Relaxed structures: amorphous La70Hf30 oxide

A learned potential made each cell by melting and quenching, and DFT then relaxed it at 0 K.

A cell of the glass, with its volume free (Hf11La26O61), relaxed in r2SCAN+rVV10:
98
Lattice="11.4189 0 0 0 11.4189 0 0 0 11.4189" pbc="T T T"
O 3.174 5.141 0.005
La 8.755 6.947 0.111
O 10.383 9.112 0.283
La 3.787 7.984 0.463
O 5.67 9.463 0.452
Hf 4.491 11.176 0.524
La 9.668 2.98 0.585
La 0.923 6.162 0.612
La 8.45 10.812 0.577
O 6.343 0.619 0.703
La 2.525 2.827 0.675
La 5.586 4.994 0.657
La 0.882 10.438 0.789
O 7.182 3.156 1.043
O 10.433 0.622 1.051
O 3.202 9.995 1.576
O 7.146 6.23 1.698
O 10.099 6.175 1.709
O 1.219 8.127 1.74
O 8.223 8.792 1.674
O 3.944 1.116 1.995
O 4.556 3.826 2.398
O 1.26 2.207 2.527
O 4.166 6.917 2.564
La 6.18 1.795 2.816
O 1.764 5.116 2.752
La 6.415 8.272 2.891
La 10.275 8.295 2.888
O 8.328 0.59 2.952
La 10.641 1.011 3.363
O 10.257 3.488 3.407
La 8.159 5.083 3.522
O 0.757 10.639 3.471
Hf 3.694 5.134 3.622
La 2.385 8.478 3.706
Hf 0.847 3.731 3.869
O 6.28 10.496 3.93
La 2.762 0.863 3.973
O 8.303 7.338 3.974
O 7.313 3.031 4.436
O 5.374 5.409 4.742
O 0.355 7.989 4.701
O 9.423 9.763 4.667
O 2.884 3.559 4.753
Hf 8.069 11.134 4.774
O 3.359 10.194 4.907
O 0.749 1.873 5.146
O 4.959 1.066 5.246
O 2.949 6.545 5.277
O 5.744 8.353 5.526
O 0.322 4.559 5.62
O 9.339 0.932 5.746
Hf 5.154 10.49 5.732
O 8.175 5.395 5.903
La 11.404 10.171 6.006
La 5.729 3.277 6.148
La 9.555 3.393 6.068
Hf 4.711 6.788 6.176
La 8.235 7.752 6.228
La 0.6 6.649 6.622
O 7.155 10.594 6.557
La 1.835 3.002 6.985
O 10.281 8.289 7.038
O 1.462 8.893 7.253
O 5.375 5.369 7.439
O 7.708 2.888 7.471
O 4.389 10.468 7.665
O 4.01 2.605 7.842
O 10.017 5.028 7.77
O 4.062 7.745 7.89
O 2.135 0.671 7.999
La 8.372 0.615 8.166
O 10.582 11.088 8.185
O 1.501 4.987 8.382
O 11.35 2.554 8.629
La 7.647 5.042 8.556
O 7.798 7.423 8.641
Hf 2.739 9.21 8.702
Hf 4.149 0.828 8.783
O 6.152 0.827 9.027
Hf 0.621 0.684 9.211
La 3.745 5.628 9.202
La 10.423 8.881 9.313
Hf 11.072 4.616 9.378
La 6.197 8.955 9.362
O 8.246 10.012 9.746
O 1.048 10.084 9.783
O 5.972 3.922 10.021
O 2.483 7.686 10.009
O 10.997 6.566 10.088
O 3.814 10.412 10.124
O 8.444 1.608 10.429
O 9.149 4.594 10.406
O 5.452 6.929 10.488
O 4.313 1.586 10.717
Hf 6.507 2.092 10.672
O 1.465 1.075 10.964
O 0.321 3.922 11.276

A cell of the glass, with its volume free (Hf11La26O61), relaxed in r2SCAN+rVV10:
98
Lattice="11.5721 0 0 0 11.5721 0 0 0 11.5721" pbc="T T T"
La 8.403 1.956 0.127
La 6.068 10.688 0.054
O 1.688 2.261 0.23
O 7.183 4.042 0.297
O 1.931 5.702 0.43
O 8.281 9.576 0.949
La 3.283 3.926 0.968
O 1.098 8.471 1.113
O 4.277 0.015 1.264
O 5.436 8.777 1.328
O 10.665 6.66 1.407
O 7.467 6.813 1.477
O 9.789 0.562 1.59
Hf 0.959 6.55 1.934
La 3.152 9.511 1.854
O 4.742 5.764 1.961
La 10.624 9.673 2.02
La 0.277 1.589 2.165
O 1.167 10.953 2.239
O 7.021 1.983 2.411
La 6.763 4.363 2.53
Hf 7.233 8.669 2.463
O 0.976 4.109 2.809
O 3.773 3.01 3.059
O 2.526 7.458 3.132
O 6.671 10.586 3.188
La 4.931 1.002 3.303
O 8.929 4.988 3.267
La 8.46 0.589 3.578
O 8.864 8.735 3.726
O 10.239 2.536 3.767
Hf 4.416 6.583 3.769
O 3.667 10.609 3.87
Hf 10.743 4.526 4
O 0.225 6.359 3.98
O 6.065 7.844 3.986
O 10.675 11.125 4.092
O 1.469 1.562 4.388
Hf 2.354 3.457 4.46
O 5.734 5.252 4.531
La 1.545 10.817 4.698
O 2.953 5.43 4.774
La 8.145 6.492 4.941
Hf 1.681 7.16 5.219
La 5.29 9.778 5.27
O 3.673 7.799 5.505
O 0.546 8.79 5.493
O 5.614 0.579 5.628
O 0.591 3.82 5.557
La 9.821 9.791 5.821
La 10.846 1.683 5.854
O 9.847 4.794 5.86
O 3.543 3.158 6.026
O 8.76 0.423 6.1
O 9.079 7.727 6.638
La 4.696 5.226 6.75
O 0.074 11.287 6.82
O 7.009 5.741 6.856
O 3.115 10.829 6.947
O 1.073 6.388 7.046
La 4.302 1.508 7.346
Hf 11.553 4.647 7.331
O 6.273 9.545 7.366
O 10.595 2.856 7.876
La 8.344 4.13 7.971
Hf 1.497 11.142 8.125
La 7.434 11.554 8.136
O 5.387 3.541 8.186
La 7.339 7.565 8.334
La 10.922 7.788 8.278
O 10.178 5.558 8.518
O 9.107 9.875 8.471
O 2.253 1.395 8.57
O 4.449 7.01 8.602
O 1.596 9.194 8.671
La 4.217 9.288 8.655
O 1.261 4.23 8.864
O 5.066 11.476 9.352
O 7.527 2.487 9.453
O 7.179 5.485 9.71
La 2.418 6.04 9.669
La 0.26 2.429 9.929
O 9.119 7.625 10.038
Hf 5.926 3.736 10.149
O 1.005 11.316 10.132
O 0.608 7.396 10.152
O 6.578 8.89 10.226
Hf 8.891 9.567 10.528
O 8.015 11.456 10.46
O 4.414 5.062 10.697
Hf 1.101 9.268 10.742
La 3.209 0.71 10.875
O 3.154 9.579 10.953
O 4.785 2.438 11.184
O 10.732 9.744 11.184
O 10.161 3.333 11.287
La 9.291 5.713 11.473
La 5.747 6.869 11.502

A cell of the glass, with its volume free (Hf12La26O63), relaxed in r2SCAN+rVV10:
101
Lattice="11.6045 0 0 0 11.6045 0 0 0 11.6045" pbc="T T T"
O 10.741 3.193 0.102
La 1.196 7.441 0.279
La 3.257 1.193 0.381
La 9.223 1.313 0.426
La 5.541 7.271 0.374
O 8.469 10.637 0.394
O 0.449 0.826 0.504
O 11.294 5.766 0.724
Hf 9.321 8.838 0.776
O 11.314 9.409 0.781
O 5.176 9.567 0.751
O 4.903 4.693 0.918
Hf 6.58 3.35 0.997
O 2.091 3.538 1.052
O 7.556 5.232 1.071
O 3.402 7.263 1.315
O 7.452 8.225 1.483
Hf 0.406 2.605 1.698
O 7.386 1.794 2.006
La 6.594 10.697 2.03
La 3.355 9.502 2.127
O 4.274 0.144 2.242
O 9.724 7.512 2.377
La 3.371 5.266 2.536
O 10.411 1.567 2.564
Hf 7.823 6.529 2.617
La 0.124 11.053 2.693
Hf 11.016 5.866 2.791
O 1.273 6.708 2.84
O 5.783 6.469 2.946
O 1.628 1.479 3.001
O 9.351 10.338 3.023
O 0.129 4.005 3.128
O 9.092 5.106 3.323
O 5.212 9.304 3.549
O 1.62 9.755 4.093
La 8.89 0.838 4.224
La 3.8 0.971 4.35
O 6.533 0.255 4.585
O 4.529 3.126 4.579
O 7.676 7.349 4.551
Hf 5.606 7.748 4.595
O 10.845 6.661 4.738
O 3.811 6.831 4.828
La 9.544 8.818 4.768
O 11.11 0.225 4.872
La 0.434 2.533 4.92
La 1.422 7.514 5.088
O 8.761 2.811 5.511
O 1.785 4.572 5.558
La 9.013 5.247 5.607
O 2.072 1.199 5.97
La 6.467 2.591 5.967
La 4.012 4.909 6.211
O 6.588 4.943 6.218
O 8.466 10.383 6.201
O 5.877 8.983 6.263
O 10.871 4.123 6.42
Hf 6.432 10.949 6.413
O 11.237 8.795 6.464
La 0.866 10.775 6.534
O 4.919 0.704 6.725
O 7.648 1.015 7.293
Hf 0.912 4.688 7.42
O 1.459 6.693 7.394
O 10.691 0.237 7.656
O 8.117 6.816 7.772
La 9.908 2.447 7.885
O 3.132 9.153 7.858
O 4.597 6.427 7.998
La 2.974 1.68 8.118
O 2.814 4.222 8.077
Hf 6.959 5.163 8.241
Hf 8.964 10.976 8.181
O 0.604 2.826 8.345
O 5.686 3.379 8.36
La 10.697 7.627 8.521
La 6.231 8.236 8.476
O 6.884 10.461 8.482
O 8.535 4.14 8.654
Hf 2.861 7.341 8.726
O 1.808 11.329 8.861
O 11.256 5.391 9.065
O 9.943 9.657 9.267
La 6.505 1.322 9.515
O 8.924 0.822 9.645
O 1.219 8.49 9.721
Hf 3.3 10.14 9.713
O 4.391 0.168 9.771
O 6.418 5.951 10.004
O 4.316 8.336 10.008
O 2.841 2.604 10.217
La 4.333 4.414 10.168
O 2.506 6.017 10.334
La 0.146 10.805 10.408
La 0.983 4.009 10.492
O 9.427 7.5 10.907
La 9.223 5.135 10.956
O 7.835 3.02 11.135
O 5.329 2.288 11.429
O 2.43 10.392 11.54

A cell of the glass, with its volume free (Hf11La26O61), relaxed in r2SCAN+rVV10:
98
Lattice="11.4897 0 0 0 11.4897 0 0 0 11.4897" pbc="T T T"
Hf 5.986 7.147 0.189
La 9.607 7.275 0.306
La 11.393 3.051 0.491
La 11.17 10.184 0.635
O 10.374 0.98 0.739
O 2.064 9.447 0.748
O 4.814 0.305 1.102
O 4.048 7.115 1.141
La 7.321 10.448 1.133
La 3.749 4.722 1.199
O 2.052 2.601 1.29
La 2.663 0.095 1.441
O 7.421 8.066 1.476
O 6.298 5.637 1.608
La 7.945 3.878 1.761
O 11.11 8.04 2.005
O 9.122 5.844 2.099
O 9.377 10.328 2.446
O 10.548 3.387 2.602
O 1.755 5.544 2.73
La 2.118 8.103 2.858
O 0.637 10.488 2.997
Hf 7.539 6.868 3.093
O 4.349 3.798 3.198
O 6.225 10.644 3.19
La 5.394 1.32 3.333
O 7.644 2.211 3.27
O 3.425 10.227 3.281
La 9.986 1.081 3.407
La 1.916 3.228 3.644
La 10.956 5.723 3.569
Hf 10.515 9.127 3.691
O 9.096 7.667 4.149
O 7.274 5.17 4.18
O 6.118 7.747 4.183
Hf 5.013 9.488 4.26
O 3.262 1.469 4.45
O 0.333 7.791 4.594
O 0.437 1.721 4.723
La 4.776 5.749 4.661
O 3.574 7.998 4.739
O 10.601 10.531 5.129
La 1.655 11.254 5.082
La 7.719 3.294 5.607
O 2.546 4.466 5.592
O 9.206 1.436 5.651
O 9.966 4.761 5.658
O 6.046 1.538 5.765
O 7.46 10.451 5.776
O 4.561 10.562 5.902
O 5.606 4.375 6.331
La 9.035 6.821 6.369
Hf 9.256 11.055 6.533
La 4.081 2.476 6.581
La 11.116 2.682 6.927
O 4.13 6.539 7.02
Hf 6.229 11.355 7.002
Hf 2.403 5.415 7.3
La 3.569 8.837 7.291
O 1.572 10.259 7.306
O 9.367 9.028 7.368
O 2.045 1.667 7.552
O 10.787 0.375 7.724
O 7.203 6.493 7.778
O 9.228 2.858 8.243
O 0.902 4.407 8.211
Hf 5.471 5.51 8.207
O 5.643 9.793 8.216
O 7.968 11.415 8.157
O 3.68 4.273 8.292
O 1.675 7.039 8.303
O 10.244 6.465 8.438
La 11.429 8.786 8.365
O 5.256 1.266 8.557
Hf 1.218 0.259 8.814
O 6.466 3.893 8.853
La 7.581 8.832 9.115
La 8.589 4.778 9.319
O 3.115 9.431 9.416
Hf 0.318 5.776 9.645
O 0.285 1.964 9.736
La 9.415 0.94 9.786
La 2.574 2.932 9.878
O 0.01 10.538 9.871
O 4.94 6.451 9.975
Hf 6.245 2.358 10.133
La 4.702 10.944 10.208
O 2.584 0.594 10.318
O 0.239 7.614 10.538
O 7.668 6.726 10.566
O 7.012 0.553 10.723
O 1.862 5.059 10.828
La 2.692 7.743 10.778
O 10.415 5.017 10.882
O 9.036 9.504 10.884
O 7.977 3.102 10.998
O 5.932 9.079 11.036
O 4.726 3.07 11.13
